Relaxed structures from a DFT study of SiCl2CH3 adsorbed on Si-terminated TaSi2(10-12)

They can include metastable forms and reference structures, such as a clean host or a free molecule. Learned potentials proposed many of the starting structures, and made any amorphous part.

A slab (CCl2H3Si61Ta27), relaxed in rev-vdW-DF2 with the first 45 atoms held:
94
Lattice="14.3049 0 0 -4.6427 10.6756 0 0 0 25" pbc="T T F"
Si 10.787 1.638 6
Si 6.519 2.264 6.038
Si -0.298 5.197 6
Si 9.74 5.822 6.038
Si 2.923 8.755 6
Si -1.344 9.381 6.038
Si 13.721 0.529 6.488
Si 2.636 4.087 6.488
Si 5.857 7.646 6.488
Ta 8.317 0.564 6.88
Si 4.068 1.101 6.86
Ta 11.538 4.123 6.88
Si 7.289 4.66 6.86
Ta 0.454 7.681 6.88
Si 10.509 8.218 6.86
Ta 0.257 3.004 7.31
Ta 3.478 6.563 7.31
Ta 6.698 10.121 7.31
Ta 1.67 0.107 7.74
Ta 4.891 3.665 7.74
Ta 8.112 7.224 7.74
Si 9.069 3.049 7.759
Si -2.015 6.607 7.759
Si 1.205 10.166 7.759
Si 12.182 1.921 8.132
Si 1.098 5.48 8.132
Si 4.319 9.038 8.132
Si 6.761 2.045 8.581
Si 2.493 2.671 8.62
Si 9.981 5.604 8.581
Si 5.714 6.229 8.62
Si -1.103 9.162 8.581
Si 8.935 9.788 8.62
Si 9.695 0.936 9.069
Si -1.389 4.494 9.069
Si 1.831 8.053 9.069
Si 0.042 1.508 9.442
Si 3.263 5.067 9.442
Si 6.483 8.625 9.442
Ta 4.291 0.971 9.461
Ta 7.512 4.53 9.461
Ta 10.733 8.088 9.461
Ta 10.536 3.411 9.891
Ta -0.548 6.97 9.891
Ta 2.672 10.528 9.891
Ta 11.946 0.516 10.305
Si 5.05 3.442 10.329
Ta 0.864 4.078 10.298
Si 8.266 7.005 10.312
Ta 4.084 7.633 10.305
Si -2.821 10.559 10.309
Si 8.175 2.319 10.746
Si 11.396 5.888 10.688
Si 0.313 9.446 10.698
Si 2.695 2.457 11.225
Si 12.782 3.084 11.168
Si 5.92 5.997 11.225
Si 1.69 6.641 11.172
Si 4.907 10.208 11.186
Si 9.148 9.577 11.252
Si 5.67 1.369 11.716
Si 8.869 4.931 11.705
Si -2.223 8.481 11.717
Ta 0.29 1.41 12.021
Ta 3.494 4.97 12.017
Ta 6.725 8.53 12.023
Si 10.437 1.892 12.197
Si -0.676 5.475 12.202
Si 2.572 9.012 12.203
Ta 3.32 0.24 12.384
Ta 9.766 7.353 12.393
Ta 6.545 3.807 12.495
Ta 11.15 4.481 12.827
Ta 0.038 8.006 12.834
Ta 7.913 0.911 12.944
Si 1.129 3.812 12.94
Si 12.244 0.26 12.951
Si 4.375 7.339 12.953
Si 4.126 2.677 13.208
Si 7.337 6.273 13.211
Si -3.728 9.787 13.252
Si 8.967 3.328 13.547
Si 0.958 10.333 13.518
Si 12.771 2.649 13.573
Si 1.66 6.18 13.576
Si -2.218 6.867 13.615
Si 4.918 9.73 13.579
Si 6.511 3.546 15.131
Cl 7.319 1.456 15.556
H 4.295 2.824 16.063
H 4.57 4.578 16.248
C 5.046 3.587 16.317
Cl 7.928 4.642 16.299
H 5.389 3.432 17.35

A slab (CCl2H3Si61Ta27), relaxed in rev-vdW-DF2 with the first 45 atoms held:
94
Lattice="14.3049 0 0 -4.6427 10.6756 0 0 0 25" pbc="T T F"
Si 10.787 1.638 6
Si 6.519 2.264 6.038
Si -0.298 5.197 6
Si 9.74 5.822 6.038
Si 2.923 8.755 6
Si -1.344 9.381 6.038
Si 13.721 0.529 6.488
Si 2.636 4.087 6.488
Si 5.857 7.646 6.488
Ta 8.317 0.564 6.88
Si 4.068 1.101 6.86
Ta 11.538 4.123 6.88
Si 7.289 4.66 6.86
Ta 0.454 7.681 6.88
Si 10.509 8.218 6.86
Ta 0.257 3.004 7.31
Ta 3.478 6.563 7.31
Ta 6.698 10.121 7.31
Ta 1.67 0.107 7.74
Ta 4.891 3.665 7.74
Ta 8.112 7.224 7.74
Si 9.069 3.049 7.759
Si -2.015 6.607 7.759
Si 1.205 10.166 7.759
Si 12.182 1.921 8.132
Si 1.098 5.48 8.132
Si 4.319 9.038 8.132
Si 6.761 2.045 8.581
Si 2.493 2.671 8.62
Si 9.981 5.604 8.581
Si 5.714 6.229 8.62
Si -1.103 9.162 8.581
Si 8.935 9.788 8.62
Si 9.695 0.936 9.069
Si -1.389 4.494 9.069
Si 1.831 8.053 9.069
Si 0.042 1.508 9.442
Si 3.263 5.067 9.442
Si 6.483 8.625 9.442
Ta 4.291 0.971 9.461
Ta 7.512 4.53 9.461
Ta 10.733 8.088 9.461
Ta 10.536 3.411 9.891
Ta -0.548 6.97 9.891
Ta 2.672 10.528 9.891
Ta 11.948 0.514 10.302
Si 5.052 3.445 10.312
Ta 0.867 4.075 10.305
Si 8.264 7 10.314
Ta 4.089 7.635 10.3
Si -2.819 10.561 10.31
Si 8.178 2.325 10.696
Si 11.397 5.883 10.697
Si 0.316 9.456 10.696
Si 1.705 6.646 11.128
Si 12.775 3.077 11.177
Si 4.913 10.202 11.179
Si 2.7 2.461 11.259
Si 5.925 6.021 11.262
Si 9.144 9.577 11.253
Si 5.654 1.368 11.704
Si 8.87 4.921 11.717
Si -2.204 8.485 11.709
Ta 0.287 1.404 12.024
Ta 3.511 4.963 12.028
Ta 6.729 8.527 12.027
Si 10.403 1.923 12.212
Si -0.676 5.467 12.207
Si 2.544 9.042 12.216
Ta 3.33 0.236 12.378
Ta 6.55 3.792 12.386
Ta 9.771 7.352 12.386
Ta 7.91 0.918 12.843
Ta 11.134 4.464 12.84
Si 12.217 0.258 12.945
Si 4.348 7.391 12.94
Ta 0.069 8.03 12.872
Si 1.113 3.791 12.951
Si 4.159 2.66 13.24
Si 7.373 6.222 13.246
Si -3.711 9.78 13.235
Si 1.688 6.165 13.49
Si 12.753 2.631 13.584
Si 8.865 3.316 13.623
Si -2.226 6.846 13.566
Si 4.898 9.768 13.586
Si 1.009 10.437 13.617
Si 0.133 7.894 15.532
Cl -0.134 5.909 16.276
Cl 2.042 8.41 16.32
H -2.092 8.641 16.346
H -0.917 9.987 16.357
C -1.05 8.917 16.573
H -0.855 8.74 17.641

A slab (CCl2H3Si61Ta27), relaxed in rev-vdW-DF2 with the first 45 atoms held:
94
Lattice="14.3049 0 0 -4.6427 10.6756 0 0 0 25" pbc="T T F"
Si 10.787 1.638 6
Si 6.519 2.264 6.038
Si -0.298 5.197 6
Si 9.74 5.822 6.038
Si 2.923 8.755 6
Si -1.344 9.381 6.038
Si 13.721 0.529 6.488
Si 2.636 4.087 6.488
Si 5.857 7.646 6.488
Ta 8.317 0.564 6.88
Si 4.068 1.101 6.86
Ta 11.538 4.123 6.88
Si 7.289 4.66 6.86
Ta 0.454 7.681 6.88
Si 10.509 8.218 6.86
Ta 0.257 3.004 7.31
Ta 3.478 6.563 7.31
Ta 6.698 10.121 7.31
Ta 1.67 0.107 7.74
Ta 4.891 3.665 7.74
Ta 8.112 7.224 7.74
Si 9.069 3.049 7.759
Si -2.015 6.607 7.759
Si 1.205 10.166 7.759
Si 12.182 1.921 8.132
Si 1.098 5.48 8.132
Si 4.319 9.038 8.132
Si 6.761 2.045 8.581
Si 2.493 2.671 8.62
Si 9.981 5.604 8.581
Si 5.714 6.229 8.62
Si -1.103 9.162 8.581
Si 8.935 9.788 8.62
Si 9.695 0.936 9.069
Si -1.389 4.494 9.069
Si 1.831 8.053 9.069
Si 0.042 1.508 9.442
Si 3.263 5.067 9.442
Si 6.483 8.625 9.442
Ta 4.291 0.971 9.461
Ta 7.512 4.53 9.461
Ta 10.733 8.088 9.461
Ta 10.536 3.411 9.891
Ta -0.548 6.97 9.891
Ta 2.672 10.528 9.891
Ta 11.946 0.513 10.3
Si 5.052 3.446 10.31
Ta 0.867 4.074 10.305
Si 8.264 6.999 10.314
Ta 4.088 7.635 10.303
Si -2.818 10.561 10.308
Si 8.178 2.325 10.696
Si 11.398 5.884 10.699
Si 0.315 9.455 10.697
Si 1.703 6.643 11.143
Si 12.775 3.075 11.177
Si 9.143 9.575 11.242
Si 4.913 10.202 11.176
Si 2.7 2.462 11.259
Si 5.927 6.02 11.26
Si 5.654 1.369 11.702
Si 8.869 4.92 11.718
Si -2.205 8.491 11.711
Ta 0.288 1.403 12.024
Ta 3.513 4.962 12.026
Ta 6.73 8.528 12.025
Si 10.403 1.92 12.211
Si -0.671 5.464 12.204
Si 2.543 9.04 12.212
Ta 3.326 0.239 12.377
Ta 6.548 3.792 12.386
Ta 9.769 7.354 12.387
Ta 7.909 0.915 12.841
Ta 11.132 4.455 12.837
Si 12.219 0.254 12.942
Si 4.356 7.385 12.942
Ta 0.066 8.027 12.873
Si 1.116 3.793 12.954
Si 4.158 2.661 13.24
Si 7.371 6.223 13.247
Si -3.739 9.784 13.234
Si 1.688 6.166 13.509
Si -2.23 6.831 13.547
Si 12.752 2.625 13.585
Si 8.865 3.312 13.622
Si 4.9 9.766 13.581
Si 1.003 10.44 13.607
Si -0.155 7.943 15.534
Cl -0.63 5.999 16.283
Cl -1.72 9.162 16.284
H 2.187 7.799 16.355
H 1.587 9.48 16.427
C 1.317 8.427 16.601
H 1.066 8.295 17.663

A slab (CCl2H3Si61Ta27), relaxed in rev-vdW-DF2 with the first 45 atoms held:
94
Lattice="14.3049 0 0 -4.6427 10.6756 0 0 0 25" pbc="T T F"
Si 10.787 1.638 6
Si 6.519 2.264 6.038
Si -0.298 5.197 6
Si 9.74 5.822 6.038
Si 2.923 8.755 6
Si -1.344 9.381 6.038
Si 13.721 0.529 6.488
Si 2.636 4.087 6.488
Si 5.857 7.646 6.488
Ta 8.317 0.564 6.88
Si 4.068 1.101 6.86
Ta 11.538 4.123 6.88
Si 7.289 4.66 6.86
Ta 0.454 7.681 6.88
Si 10.509 8.218 6.86
Ta 0.257 3.004 7.31
Ta 3.478 6.563 7.31
Ta 6.698 10.121 7.31
Ta 1.67 0.107 7.74
Ta 4.891 3.665 7.74
Ta 8.112 7.224 7.74
Si 9.069 3.049 7.759
Si -2.015 6.607 7.759
Si 1.205 10.166 7.759
Si 12.182 1.921 8.132
Si 1.098 5.48 8.132
Si 4.319 9.038 8.132
Si 6.761 2.045 8.581
Si 2.493 2.671 8.62
Si 9.981 5.604 8.581
Si 5.714 6.229 8.62
Si -1.103 9.162 8.581
Si 8.935 9.788 8.62
Si 9.695 0.936 9.069
Si -1.389 4.494 9.069
Si 1.831 8.053 9.069
Si 0.042 1.508 9.442
Si 3.263 5.067 9.442
Si 6.483 8.625 9.442
Ta 4.291 0.971 9.461
Ta 7.512 4.53 9.461
Ta 10.733 8.088 9.461
Ta 10.536 3.411 9.891
Ta -0.548 6.97 9.891
Ta 2.672 10.528 9.891
Ta 11.946 0.517 10.307
Si 5.057 3.44 10.336
Ta 0.86 4.082 10.298
Si 8.264 7.008 10.311
Ta 4.085 7.635 10.305
Si -2.821 10.558 10.309
Si 8.177 2.314 10.743
Si 11.396 5.889 10.69
Si 0.313 9.444 10.695
Si 2.676 2.454 11.213
Si 12.779 3.083 11.166
Si 5.923 5.996 11.237
Si 1.688 6.646 11.172
Si 4.904 10.212 11.191
Si 9.145 9.579 11.261
Si 5.681 1.349 11.707
Si 8.877 4.929 11.688
Si -2.221 8.48 11.716
Ta 0.289 1.411 12.023
Ta 3.49 4.973 12.013
Ta 6.725 8.528 12.022
Si 10.42 1.908 12.222
Si -0.678 5.479 12.202
Si 2.557 9.023 12.203
Ta 3.322 0.239 12.381
Ta 9.765 7.353 12.392
Ta 6.552 3.797 12.496
Ta 11.15 4.486 12.836
Ta 0.04 8.016 12.832
Ta 7.914 0.909 12.943
Si 1.13 3.815 12.941
Si 12.231 0.266 12.951
Si 4.365 7.338 12.953
Si 4.131 2.697 13.198
Si 7.361 6.265 13.213
Si -3.712 9.788 13.249
Si 0.956 10.356 13.55
Si 12.782 2.66 13.569
Si 8.945 3.373 13.56
Si 1.663 6.189 13.576
Si -2.217 6.871 13.618
Si 4.91 9.714 13.578
Si 6.43 3.396 15.092
Cl 7.547 1.487 15.595
Cl 4.516 2.852 15.988
H 8.112 4.819 16.259
C 7.073 4.517 16.459
H 6.444 5.421 16.487
H 7.016 4.016 17.436
